Relaxed structures from a DFT study of the gas-phase reaction MoF6 + cyclo[NHSiH2NHSiH2] → Mo(cyclo[NSiH2NHSiH2])F5 + HF; second reactant: a molecular model of a silazane ring of two Si, surface modeled: silicon nitride

They can include metastable forms and fragments. Learned potentials proposed many of the starting structures.

A free molecule (5 F, 5 H, 1 Mo, 2 N and 2 Si atoms, singlet), relaxed in ωB97X-D3(BJ):
15
pbc="F F F"
Mo 0.281 1.51 -1.031
F 0.964 2.946 -1.996
F -1.539 1.682 -1.239
F 0.264 0.635 -2.653
F 0.115 2.718 0.35
F 2.065 1.133 -0.681
N 0.021 -0.005 0.006
Si 1.053 -1.175 0.854
H 1.926 -1.928 -0.071
H 1.844 -0.546 1.933
N -0.411 -1.962 1.337
H -0.588 -2.778 1.894
Si -1.457 -0.852 0.529
H -2.228 -1.38 -0.617
H -2.31 0.001 1.385
